Relaxed structures from a DFT study of S on O's site in MgO (Fm-3m)

They can include metastable forms and reference structures, such as a clean host or a free molecule. Learned potentials proposed many of the starting structures, and made any amorphous part.

A periodic cell (Mg80O79S, charge +2), relaxed in HSE06:
160
Lattice="4.2019 8.4039 -8.4039 8.4039 8.4039 4.2019 8.4039 -8.4039 4.2019" pbc="T T T"
Mg 4.165 6.29 -6.276
Mg 8.435 6.289 -6.276
O 6.301 6.246 -6.216
Mg 6.298 8.352 -6.131
O 8.401 2.105 -4.194
Mg 10.475 2.123 -4.206
Mg 4.202 4.207 -4.195
O 6.306 4.182 -4.168
Mg 8.409 4.199 -4.19
O 10.503 4.2 -4.205
Mg 12.588 4.224 -4.21
O 4.201 6.301 -4.192
Mg 6.301 6.27 -4.157
O 8.405 6.301 -4.197
Mg 10.509 6.301 -4.214
O 6.296 8.398 -4.165
Mg 8.412 8.402 -4.191
O 10.502 8.408 -4.213
O 8.381 10.499 -4.219
Mg 10.491 10.506 -4.217
O 10.488 12.595 -4.216
Mg 12.562 12.565 -4.194
O 12.561 14.661 -4.162
O 14.7 2.031 -2.174
O 2.101 2.191 -2.158
Mg 10.507 8.427 -2.153
Mg 6.341 0.018 -2.118
O 8.406 0.006 -2.097
Mg 10.475 -0.003 -2.083
O 12.607 -0.01 -2.104
Mg 4.239 2.134 -2.109
O 6.322 2.112 -2.086
Mg 8.411 2.111 -2.093
O 10.511 2.106 -2.097
Mg 12.607 2.096 -2.109
O 4.21 4.213 -2.094
Mg 6.317 4.204 -2.084
O 8.423 4.215 -2.081
Mg 10.51 4.191 -2.12
O 12.604 4.205 -2.096
Mg 14.699 4.221 -2.096
O 16.791 4.196 -2.106
O 6.318 6.298 -2.08
Mg 8.4 6.305 -2.121
O 10.51 6.3 -2.148
Mg 12.618 6.308 -2.129
O 14.693 6.303 -2.087
Mg 16.797 6.305 -2.098
O 8.399 8.403 -2.112
O 12.61 8.399 -2.112
Mg 14.714 8.396 -2.103
Mg 8.391 10.513 -2.118
O 10.499 10.519 -2.132
Mg 12.606 10.498 -2.112
O 14.706 10.481 -2.087
Mg 16.808 10.495 -2.098
Mg 10.493 12.619 -2.12
O 12.613 12.593 -2.1
O 16.798 12.592 -2.094
Mg 14.707 12.517 -2.006
S 2.101 -0.263 -0.264
Mg 10.51 6.316 -0.183
Mg 2.099 2.278 -0.053
O 10.507 8.403 -0.109
Mg 10.504 10.599 -0.093
Mg 6.339 -2.128 0.019
O 8.406 -2.104 0
Mg 10.498 -2.098 -0.003
Mg 4.414 0.019 0.015
O 6.359 0.005 0.005
Mg 8.417 -0.003 0.005
O 10.505 -0.004 -0.004
Mg 12.585 -0.009 0.02
O 4.2 2.104 -0.01
Mg 6.34 2.131 0.004
O 8.426 2.12 0.014
Mg 10.51 2.08 -0.012
O 12.604 2.105 0.001
Mg 14.696 2.106 0.013
Mg 4.218 4.228 0.002
O 6.324 4.218 0.019
Mg 8.422 4.224 0.02
Mg 12.597 4.215 0.013
O 14.684 4.199 -0.003
Mg 16.793 4.196 -0.006
Mg 6.301 6.308 0.008
Mg 14.709 6.304 0.006
O 16.794 6.296 0
Mg 18.867 6.28 0.012
Mg 8.363 8.418 -0.041
Mg 12.651 8.416 -0.039
O 14.716 8.399 -0.005
Mg 16.797 8.404 -0.003
O 18.854 8.408 -0.001
Mg 20.798 8.421 0.013
O 12.599 10.51 -0.011
Mg 14.715 10.494 0.018
O 10.512 4.256 0.053
O 8.472 6.326 0.054
O 12.547 6.322 0.051
Mg 10.506 8.676 1.75
Mg 6.301 -4.204 2.102
O 8.399 -4.194 2.096
Mg 10.503 -4.156 2.069
O 6.312 -2.102 2.108
Mg 8.407 -2.101 2.101
O 10.505 -2.097 2.097
Mg 12.607 -2.101 2.108
O 4.195 -0.01 2.095
Mg 6.33 -0.003 2.121
O 8.408 -0.005 2.103
Mg 10.504 -0.02 2.101
O 12.605 -0.009 2.101
Mg 14.699 -0.004 2.104
Mg 4.195 2.096 2.089
O 6.309 2.108 2.092
Mg 8.4 2.074 2.103
O 10.51 2.05 2.095
Mg 12.616 2.071 2.104
O 14.693 2.111 2.098
Mg 10.508 4.016 2.112
Mg 6.293 4.207 2.103
Mg 14.708 4.205 2.101
O 16.799 4.203 2.09
O 8.469 4.254 2.121
O 12.546 4.251 2.118
O 6.294 6.31 2.108
O 14.711 6.308 2.108
Mg 16.803 6.302 2.104
O 18.894 6.306 2.1
O 8.361 8.448 2.053
O 12.651 8.448 2.057
Mg 8.334 6.362 2.16
Mg 12.676 6.361 2.16
O 10.506 6.904 2.7
O 8.406 -6.302 4.19
O 10.5 -4.161 4.199
O 8.404 -2.099 4.198
Mg 10.506 -2.091 4.199
O 12.608 -2.1 4.208
Mg 8.408 -0.006 4.197
O 10.506 -0.012 4.204
Mg 12.603 -0.009 4.197
O 14.7 -0.003 4.187
Mg 10.508 2.047 4.221
O 8.399 2.09 4.192
O 12.61 2.088 4.196
Mg 14.707 2.099 4.194
O 16.815 2.107 4.182
O 10.506 4.093 4.197
Mg 12.648 4.16 4.213
O 14.715 4.189 4.197
Mg 16.804 4.208 4.192
O 18.909 4.228 4.176
O 12.648 6.256 4.243
Mg 10.503 5.952 4.47
O 12.6 -0.002 6.298
Mg 14.669 0.018 6.274
O 14.693 2.108 6.299
Mg 16.772 2.132 6.287

A periodic cell (Mg80O79S, charge +1, net moment 1 μB), relaxed in HSE06:
160
Lattice="4.2019 8.4039 -8.4039 8.4039 8.4039 4.2019 8.4039 -8.4039 4.2019" pbc="T T T"
Mg 4.192 6.293 -6.293
O 6.294 6.274 -6.278
Mg 8.394 6.311 -6.295
O 8.431 8.412 -6.277
Mg 8.411 10.515 -6.292
Mg 6.305 8.4 -6.096
O 8.399 2.104 -4.206
Mg 10.471 2.109 -4.207
Mg 4.201 4.202 -4.202
O 6.303 4.193 -4.194
Mg 8.402 4.203 -4.202
O 10.514 4.193 -4.208
Mg 12.597 4.238 -4.205
O 4.2 6.303 -4.197
Mg 6.299 6.276 -4.174
O 8.403 6.302 -4.2
Mg 10.503 6.304 -4.203
Mg 8.426 8.406 -4.174
O 10.51 8.403 -4.194
Mg 12.609 8.405 -4.197
O 8.398 10.505 -4.194
Mg 10.499 10.503 -4.199
O 12.6 10.496 -4.202
O 10.487 12.592 -4.202
Mg 12.567 12.567 -4.202
O 12.561 14.663 -4.203
O 6.3 8.404 -4.149
O 8.403 0 -2.101
Mg 10.477 -0.004 -2.079
O 12.582 -0.009 -2.083
O 2.108 2.131 -2.127
Mg 4.211 2.112 -2.112
O 6.311 2.102 -2.099
Mg 8.406 2.104 -2.104
O 10.512 2.095 -2.116
Mg 12.617 2.091 -2.098
O 14.714 2.126 -2.081
O 4.204 4.21 -2.101
Mg 6.308 4.202 -2.101
O 8.41 4.2 -2.106
Mg 10.509 4.195 -2.108
O 12.611 4.198 -2.112
Mg 14.708 4.232 -2.075
O 16.806 4.21 -2.1
O 6.304 6.299 -2.097
Mg 8.405 6.299 -2.104
O 10.507 6.295 -2.111
Mg 12.606 6.307 -2.105
O 14.704 6.31 -2.097
Mg 16.803 6.306 -2.102
O 8.403 8.404 -2.101
Mg 10.509 8.404 -2.111
O 12.611 8.404 -2.105
Mg 14.709 8.404 -2.104
Mg 8.401 10.51 -2.099
O 10.502 10.509 -2.105
Mg 12.605 10.502 -2.103
O 14.706 10.498 -2.097
Mg 16.803 10.5 -2.102
Mg 10.498 12.607 -2.102
O 12.602 12.598 -2.101
Mg 14.702 12.575 -2.072
O 10.506 8.405 -0.054
Mg 6.336 -2.109 0.004
O 8.408 -2.104 0.003
Mg 10.503 -2.1 -0.003
S 2.1 0 0
O 6.362 0.006 0.004
Mg 8.417 0.004 0.005
O 10.498 0.001 0.004
Mg 12.58 -0.003 0.026
Mg 4.425 0.059 0.006
O 4.245 2.146 0
Mg 6.341 2.139 0.001
O 8.416 2.107 -0.004
Mg 10.508 2.099 -0.006
O 12.609 2.1 0.003
Mg 14.706 2.126 0.029
Mg 2.158 2.327 -0.005
Mg 4.239 4.241 -0.001
O 6.319 4.216 0
Mg 8.411 4.206 -0.006
O 10.511 4.193 -0.012
Mg 12.605 4.202 0
O 14.7 4.211 0.011
Mg 16.799 4.199 0.005
Mg 6.308 6.306 -0.004
O 8.409 6.303 -0.008
Mg 10.505 6.279 -0.03
O 12.602 6.305 -0.003
Mg 14.702 6.305 0.005
O 16.795 6.297 0.003
Mg 18.869 6.265 -0.002
Mg 20.786 8.346 -0.007
Mg 8.381 8.402 -0.028
Mg 12.631 8.407 -0.027
O 14.712 8.404 -0.004
Mg 16.793 8.4 -0.006
O 18.848 8.398 -0.005
Mg 10.508 10.532 -0.028
O 12.607 10.506 -0.006
Mg 14.708 10.504 0.002
Mg 10.501 8.408 1.894
Mg 6.302 -4.202 2.101
O 8.406 -4.203 2.107
Mg 10.508 -4.171 2.072
O 6.3 -2.098 2.095
Mg 8.408 -2.096 2.101
O 10.504 -2.093 2.096
Mg 12.606 -2.097 2.102
Mg 6.331 0.004 2.132
O 8.408 0.001 2.107
Mg 10.501 0.001 2.104
O 12.6 0.001 2.105
Mg 14.701 0 2.111
O 6.309 2.103 2.101
Mg 8.408 2.099 2.101
O 10.507 2.095 2.096
Mg 12.604 2.098 2.105
O 14.703 2.109 2.11
Mg 6.302 4.202 2.101
O 8.405 4.195 2.1
Mg 10.502 4.172 2.074
O 12.6 4.207 2.112
Mg 14.701 4.21 2.107
O 16.8 4.204 2.106
O 6.295 6.302 2.1
Mg 8.395 6.294 2.089
O 10.496 6.279 2.081
Mg 12.593 6.314 2.097
O 14.699 6.31 2.115
Mg 16.804 6.3 2.104
O 18.899 6.302 2.099
O 8.376 8.396 2.074
O 12.629 8.413 2.082
Mg 14.733 8.408 2.079
O 8.444 -6.342 4.199
O 10.509 -4.139 4.2
O 8.4 -2.094 4.199
Mg 10.507 -2.081 4.201
O 12.611 -2.092 4.201
O 10.504 0 4.202
Mg 12.602 0 4.197
O 14.7 0.001 4.193
Mg 10.501 2.082 4.203
O 12.609 2.095 4.204
Mg 14.708 2.101 4.202
O 16.807 2.103 4.2
O 10.5 4.14 4.203
Mg 12.613 4.167 4.204
O 14.697 4.212 4.207
Mg 16.808 4.202 4.202
O 18.908 4.211 4.193
Mg 10.447 6.078 4.206
O 12.565 6.343 4.205
O 12.6 0 6.297
Mg 14.678 -0.004 6.271
O 14.709 2.099 6.308
Mg 16.816 2.094 6.294
O 12.603 4.204 6.296

A periodic cell (Mg80O79S), relaxed in HSE06:
160
Lattice="4.2019 8.4039 -8.4039 8.4039 8.4039 4.2019 8.4039 -8.4039 4.2019" pbc="T T T"
Mg 4.202 6.305 -6.305
O 6.301 6.26 -6.259
O 8.446 8.405 -6.258
Mg 6.3 8.405 -6.124
O 8.4 2.105 -4.203
Mg 10.483 2.126 -4.204
O 12.561 2.146 -4.203
Mg 4.201 4.203 -4.202
O 6.302 4.19 -4.189
Mg 8.4 4.206 -4.2
O 10.491 4.215 -4.202
Mg 12.581 4.224 -4.202
O 4.197 6.303 -4.194
Mg 6.3 6.279 -4.18
O 8.402 6.303 -4.193
Mg 10.5 6.305 -4.2
O 12.603 6.309 -4.2
O 6.298 8.405 -4.156
Mg 8.424 8.405 -4.18
O 10.515 8.405 -4.187
Mg 12.608 8.405 -4.196
O 8.402 10.506 -4.193
Mg 10.5 10.505 -4.2
O 12.603 10.5 -4.2
O 10.491 12.594 -4.202
Mg 12.581 12.585 -4.202
O 12.561 14.664 -4.203
O 8.403 0.001 -2.101
Mg 10.483 0.001 -2.08
O 12.56 0.001 -2.058
O 2.101 2.146 -2.144
Mg 4.2 2.1 -2.098
O 6.311 2.102 -2.099
Mg 8.403 2.105 -2.101
O 10.495 2.102 -2.102
Mg 12.606 2.1 -2.103
O 14.705 2.146 -2.057
O 4.203 4.211 -2.101
Mg 6.303 4.199 -2.098
O 8.403 4.203 -2.101
Mg 10.503 4.199 -2.103
O 12.603 4.211 -2.1
Mg 14.706 4.224 -2.077
O 16.808 4.211 -2.099
O 6.301 6.301 -2.097
Mg 8.403 6.3 -2.101
O 10.505 6.301 -2.104
Mg 12.606 6.305 -2.102
O 14.708 6.309 -2.099
O 8.403 8.405 -2.101
Mg 10.51 8.405 -2.105
O 12.613 8.405 -2.103
Mg 14.712 8.405 -2.104
Mg 8.403 10.509 -2.101
O 10.505 10.509 -2.104
Mg 12.606 10.505 -2.102
O 14.708 10.5 -2.099
Mg 10.503 12.61 -2.103
O 12.603 12.599 -2.1
Mg 14.706 12.585 -2.077
O 16.808 12.599 -2.099
Mg 6.323 -2.125 0.003
O 8.407 -2.103 0.001
Mg 10.503 -2.099 -0.004
S 2.1 0.001 0
Mg 4.379 0.001 0.002
O 6.347 0.001 0.004
Mg 8.408 0.001 0.006
O 10.489 0.001 0.012
Mg 12.578 0.001 0.02
O 4.245 2.146 0.001
Mg 6.323 2.126 0.003
O 8.407 2.105 0.001
Mg 10.503 2.101 -0.004
O 12.601 2.103 0.007
Mg 14.704 2.126 0.021
Mg 2.1 2.281 0
Mg 4.225 4.224 0.001
O 6.315 4.215 0.001
Mg 8.406 4.206 -0.001
O 10.505 4.19 -0.013
Mg 12.605 4.203 0
O 14.705 4.215 0.013
Mg 16.804 4.199 0.001
Mg 6.306 6.305 -0.001
O 8.404 6.303 -0.009
Mg 10.507 6.279 -0.021
O 12.609 6.303 -0.007
Mg 14.708 6.305 0.004
O 16.804 6.301 -0.001
Mg 18.887 6.279 -0.002
Mg 8.383 8.405 -0.021
O 10.508 8.405 -0.045
Mg 12.632 8.405 -0.019
O 14.721 8.405 -0.011
Mg 16.802 8.405 -0.005
O 18.863 8.405 -0.004
Mg 20.831 8.405 -0.001
Mg 10.507 10.53 -0.021
O 12.609 10.507 -0.007
Mg 14.708 10.505 0.004
Mg 10.506 8.405 1.923
Mg 6.302 -4.201 2.101
O 8.402 -4.193 2.099
Mg 10.504 -4.18 2.077
Mg 4.198 -2.099 2.1
O 6.309 -2.101 2.105
Mg 8.404 -2.099 2.102
O 10.502 -2.095 2.099
Mg 12.604 -2.099 2.102
Mg 6.322 0.001 2.129
O 8.405 0.001 2.109
Mg 10.498 0.001 2.104
O 12.597 0.001 2.103
Mg 14.7 0.001 2.106
Mg 4.198 2.1 2.1
O 6.309 2.103 2.105
Mg 8.404 2.101 2.102
O 10.502 2.096 2.099
Mg 12.604 2.101 2.102
O 14.705 2.105 2.105
Mg 6.302 4.203 2.101
O 8.402 4.195 2.099
Mg 10.504 4.181 2.077
O 12.607 4.195 2.1
Mg 14.707 4.206 2.104
O 16.807 4.203 2.101
O 6.295 6.303 2.097
Mg 8.406 6.305 2.102
O 10.505 6.26 2.058
Mg 12.604 6.305 2.104
O 14.715 6.303 2.103
Mg 16.807 6.3 2.101
O 18.899 6.303 2.1
O 8.361 8.405 2.056
O 12.65 8.405 2.059
Mg 14.727 8.405 2.081
O 10.504 -4.154 4.202
Mg 10.504 -2.09 4.202
O 12.607 -2.095 4.201
O 10.504 0.001 4.202
Mg 12.602 0.001 4.196
O 14.695 0.001 4.187
Mg 10.504 2.092 4.202
O 12.607 2.096 4.201
Mg 14.71 2.101 4.201
O 16.808 2.102 4.193
O 10.504 4.156 4.202
Mg 12.629 4.181 4.203
O 14.719 4.19 4.203
Mg 16.81 4.199 4.201
O 18.909 4.215 4.189
Mg 10.504 6.125 4.202
O 12.649 6.26 4.203
Mg 12.604 -2.099 6.302
O 12.603 0.001 6.295
Mg 14.686 0.001 6.276
Mg 12.604 2.101 6.302
O 14.699 2.103 6.299
Mg 16.81 2.1 6.304

A periodic cell (Mg80O79S, charge +2), relaxed in DD-r2SCAN (33.3% exact exchange):
160
Lattice="4.1658 8.3316 -8.3316 8.3316 8.3316 4.1658 8.3316 -8.3316 4.1658" pbc="T T T"
Mg 4.129 6.237 -6.219
O 6.246 6.193 -6.159
Mg 8.362 6.236 -6.219
Mg 6.243 8.281 -6.077
O 8.327 2.088 -4.156
Mg 10.384 2.106 -4.168
Mg 4.166 4.173 -4.156
Mg 8.335 4.164 -4.152
O 10.412 4.166 -4.167
Mg 12.479 4.189 -4.172
O 4.164 6.249 -4.154
O 8.332 6.248 -4.159
Mg 10.418 6.248 -4.176
Mg 8.339 8.332 -4.154
O 10.411 8.337 -4.175
O 8.309 10.411 -4.18
Mg 10.4 10.417 -4.179
O 10.397 12.488 -4.177
Mg 12.453 12.458 -4.156
O 6.251 4.148 -4.13
Mg 6.246 6.218 -4.118
O 6.241 8.327 -4.127
O 12.454 14.536 -4.124
O 14.573 2.016 -2.152
Mg 6.286 0.019 -2.098
O 8.333 0.008 -2.078
Mg 10.385 -0.001 -2.063
O 12.497 -0.009 -2.083
Mg 4.202 2.118 -2.09
O 6.266 2.095 -2.067
Mg 8.338 2.094 -2.073
O 10.42 2.09 -2.078
Mg 12.498 2.08 -2.088
O 2.082 2.175 -2.138
O 4.174 4.178 -2.074
Mg 6.262 4.17 -2.064
O 8.349 4.181 -2.061
Mg 10.419 4.157 -2.099
O 12.495 4.17 -2.076
Mg 14.572 4.185 -2.077
O 16.647 4.162 -2.086
O 6.263 6.246 -2.06
O 10.419 6.247 -2.127
Mg 8.328 6.253 -2.099
Mg 12.508 6.255 -2.107
O 14.566 6.25 -2.068
Mg 16.651 6.252 -2.078
O 8.326 8.333 -2.091
O 12.5 8.328 -2.092
Mg 14.587 8.325 -2.083
Mg 10.415 8.355 -2.133
Mg 8.318 10.424 -2.098
O 10.409 10.43 -2.112
Mg 12.496 10.408 -2.092
O 14.579 10.393 -2.067
Mg 16.662 10.406 -2.078
Mg 10.403 12.512 -2.1
O 12.503 12.487 -2.08
O 16.652 12.485 -2.074
Mg 14.58 12.411 -1.988
S 2.083 -0.261 -0.262
Mg 10.419 6.264 -0.177
Mg 2.08 2.26 -0.051
O 10.416 8.333 -0.107
Mg 10.413 10.509 -0.09
O 10.414 -4.138 -0.023
Mg 6.284 -2.107 0.021
O 8.334 -2.084 0.002
Mg 10.407 -2.078 -0.001
Mg 4.377 0.021 0.017
O 6.305 0.007 0.007
Mg 8.345 -0.001 0.007
O 10.414 -0.002 -0.002
Mg 12.477 -0.007 0.022
O 4.164 2.088 -0.008
Mg 6.285 2.114 0.006
O 8.352 2.103 0.015
Mg 10.419 2.065 -0.009
O 12.495 2.089 0.003
Mg 14.569 2.089 0.013
Mg 4.181 4.193 0.004
O 6.269 4.183 0.02
Mg 8.348 4.189 0.021
Mg 12.489 4.18 0.015
O 14.558 4.165 -0.001
Mg 16.648 4.162 -0.004
O 16.648 6.243 0.002
Mg 18.703 6.227 0.014
Mg 6.246 6.256 0.01
Mg 14.581 6.251 0.008
Mg 8.291 8.348 -0.039
Mg 12.541 8.346 -0.037
O 14.588 8.328 -0.003
Mg 16.651 8.333 -0.001
O 18.69 8.337 0.001
Mg 20.616 8.35 0.015
O 12.49 10.421 -0.009
Mg 14.587 10.405 0.019
O 10.421 4.22 0.054
O 8.397 6.273 0.055
O 12.439 6.269 0.052
Mg 10.415 8.604 1.736
O 8.289 8.377 2.038
O 12.54 8.377 2.041
Mg 6.246 -4.166 2.086
O 8.326 -4.156 2.08
Mg 10.413 -4.117 2.054
O 6.257 -2.083 2.091
Mg 8.335 -2.081 2.085
O 10.415 -2.076 2.081
Mg 12.498 -2.081 2.093
O 4.159 -0.008 2.079
Mg 6.275 -0.001 2.104
O 8.336 -0.003 2.087
Mg 10.414 -0.018 2.085
O 12.496 -0.007 2.085
Mg 14.571 -0.001 2.088
O 10.419 2.035 2.079
Mg 4.159 2.08 2.073
O 6.254 2.091 2.076
Mg 8.328 2.059 2.087
Mg 12.506 2.056 2.088
O 14.566 2.094 2.081
Mg 10.417 3.986 2.097
Mg 6.239 4.173 2.087
O 8.394 4.218 2.105
O 12.438 4.215 2.102
Mg 14.581 4.171 2.085
O 16.654 4.168 2.074
Mg 16.658 6.25 2.087
O 6.239 6.258 2.092
Mg 8.261 6.308 2.142
Mg 12.566 6.307 2.143
O 14.583 6.256 2.093
O 18.731 6.254 2.084
O 10.414 6.846 2.678
O 16.67 2.09 4.148
O 8.332 -6.246 4.156
O 10.41 -4.123 4.165
O 8.331 -2.079 4.163
Mg 10.415 -2.071 4.165
O 12.499 -2.08 4.174
Mg 8.335 -0.005 4.162
O 10.415 -0.01 4.17
Mg 12.494 -0.007 4.163
O 14.573 -0.001 4.154
Mg 10.416 2.03 4.186
O 8.326 2.073 4.158
O 12.501 2.072 4.162
Mg 14.58 2.083 4.16
O 10.415 4.058 4.164
Mg 12.539 4.125 4.18
O 14.588 4.155 4.163
Mg 16.66 4.174 4.158
O 12.537 6.204 4.209
Mg 10.412 5.901 4.435
O 12.491 0 6.245
Mg 14.542 0.019 6.222
O 14.566 2.091 6.247
Mg 16.627 2.117 6.235

A periodic cell (Mg80O79S, charge +1, net moment 1 μB), relaxed in DD-r2SCAN (33.3% exact exchange):
160
Lattice="4.1658 8.3316 -8.3316 8.3316 8.3316 4.1658 8.3316 -8.3316 4.1658" pbc="T T T"
Mg 4.155 6.238 -6.237
O 6.239 6.221 -6.225
Mg 8.322 6.256 -6.241
O 8.357 8.34 -6.224
Mg 8.339 10.425 -6.236
Mg 6.251 8.328 -6.037
O 8.327 2.086 -4.169
Mg 10.384 2.091 -4.17
Mg 4.165 4.166 -4.165
O 6.248 4.157 -4.157
Mg 8.33 4.166 -4.166
O 10.423 4.156 -4.171
Mg 12.489 4.198 -4.168
O 4.164 6.248 -4.16
O 8.33 6.248 -4.164
Mg 10.413 6.248 -4.166
O 10.419 8.33 -4.157
Mg 12.5 8.331 -4.161
O 8.326 10.414 -4.158
Mg 10.409 10.412 -4.162
O 12.491 10.405 -4.165
O 10.397 12.484 -4.166
Mg 12.459 12.457 -4.165
O 12.454 14.537 -4.166
Mg 6.245 6.222 -4.137
O 6.246 8.331 -4.11
Mg 8.353 8.333 -4.137
O 8.331 0 -2.082
Mg 10.387 -0.004 -2.06
O 12.475 -0.01 -2.066
O 2.091 2.111 -2.106
Mg 4.175 2.094 -2.093
O 6.257 2.084 -2.08
Mg 8.335 2.086 -2.086
O 10.422 2.076 -2.097
Mg 12.509 2.073 -2.08
O 14.589 2.106 -2.064
O 4.168 4.174 -2.082
Mg 6.254 4.165 -2.082
O 8.338 4.164 -2.087
Mg 10.419 4.159 -2.089
O 12.503 4.161 -2.093
Mg 14.581 4.196 -2.056
O 16.661 4.173 -2.082
O 6.25 6.245 -2.078
Mg 8.333 6.244 -2.085
O 10.417 6.241 -2.092
Mg 12.497 6.252 -2.087
O 14.577 6.256 -2.078
Mg 16.657 6.252 -2.083
O 8.331 8.332 -2.082
Mg 10.419 8.331 -2.094
O 12.502 8.331 -2.087
Mg 14.583 8.331 -2.085
Mg 8.329 10.419 -2.08
O 10.412 10.418 -2.087
Mg 12.496 10.41 -2.084
O 14.58 10.407 -2.078
Mg 16.659 10.41 -2.083
Mg 10.408 12.498 -2.083
O 12.494 12.49 -2.083
Mg 14.576 12.466 -2.054
O 10.416 8.332 -0.055
O 10.414 -4.157 -0.008
Mg 6.278 -2.091 0.005
O 8.335 -2.086 0.004
Mg 10.412 -2.082 -0.002
S 2.082 0 0
O 6.311 0.006 0.005
Mg 8.346 0.003 0.006
O 10.409 0 0.004
Mg 12.472 -0.003 0.027
Mg 4.394 0.06 0.007
O 4.208 2.127 0.001
Mg 6.289 2.121 0.002
O 8.344 2.089 -0.003
Mg 10.418 2.081 -0.005
O 12.501 2.081 0.003
Mg 14.579 2.108 0.03
Mg 2.141 2.313 -0.004
Mg 4.203 4.206 0
O 6.265 4.18 0.001
Mg 8.339 4.169 -0.005
O 10.42 4.157 -0.011
Mg 12.497 4.166 0.001
O 14.573 4.175 0.012
Mg 16.654 4.163 0.006
O 8.336 6.249 -0.007
Mg 10.414 6.224 -0.029
O 16.649 6.243 0.004
Mg 18.705 6.211 -0.001
Mg 6.254 6.252 -0.003
O 12.493 6.251 -0.002
Mg 14.575 6.251 0.006
Mg 8.309 8.33 -0.028
Mg 12.522 8.335 -0.026
O 14.585 8.331 -0.003
Mg 16.647 8.328 -0.005
O 18.683 8.325 -0.004
Mg 20.6 8.272 -0.006
Mg 10.417 10.441 -0.028
O 12.498 10.415 -0.005
Mg 14.582 10.414 0.003
Mg 10.411 8.335 1.872
Mg 6.248 -4.166 2.083
O 8.334 -4.168 2.09
Mg 10.418 -4.135 2.055
O 6.245 -2.08 2.078
Mg 8.335 -2.079 2.084
O 10.414 -2.075 2.079
Mg 12.497 -2.079 2.086
Mg 6.277 0.004 2.114
O 8.337 0 2.089
Mg 10.411 0 2.086
O 12.492 0.001 2.088
Mg 14.575 0 2.095
O 6.255 2.084 2.084
Mg 8.336 2.08 2.084
O 10.416 2.076 2.079
Mg 12.496 2.08 2.088
O 14.577 2.091 2.093
Mg 10.412 4.136 2.057
Mg 6.248 4.166 2.083
O 8.333 4.159 2.083
O 12.491 4.171 2.095
Mg 14.575 4.173 2.09
O 16.656 4.168 2.088
O 6.241 6.248 2.083
Mg 8.323 6.239 2.071
O 10.405 6.226 2.065
Mg 16.659 6.246 2.087
O 18.737 6.248 2.081
Mg 12.485 6.259 2.081
O 14.572 6.255 2.098
O 8.305 8.323 2.059
O 12.519 8.342 2.067
Mg 14.607 8.336 2.061
O 8.378 -6.295 4.163
O 10.419 -4.101 4.165
O 8.327 -2.077 4.163
Mg 10.417 -2.062 4.165
O 12.503 -2.073 4.166
O 10.414 0 4.166
Mg 12.493 0 4.162
O 14.574 0.001 4.159
Mg 10.411 2.062 4.167
O 12.501 2.077 4.169
Mg 14.581 2.084 4.167
O 16.664 2.084 4.165
O 10.408 4.101 4.168
Mg 12.505 4.134 4.169
O 14.571 4.175 4.172
Mg 16.663 4.165 4.167
Mg 10.355 6.019 4.171
O 12.45 6.295 4.169
O 12.491 0 6.243
Mg 14.551 -0.003 6.218
Mg 16.672 2.075 6.242
O 12.494 4.168 6.243
O 14.583 2.08 6.255
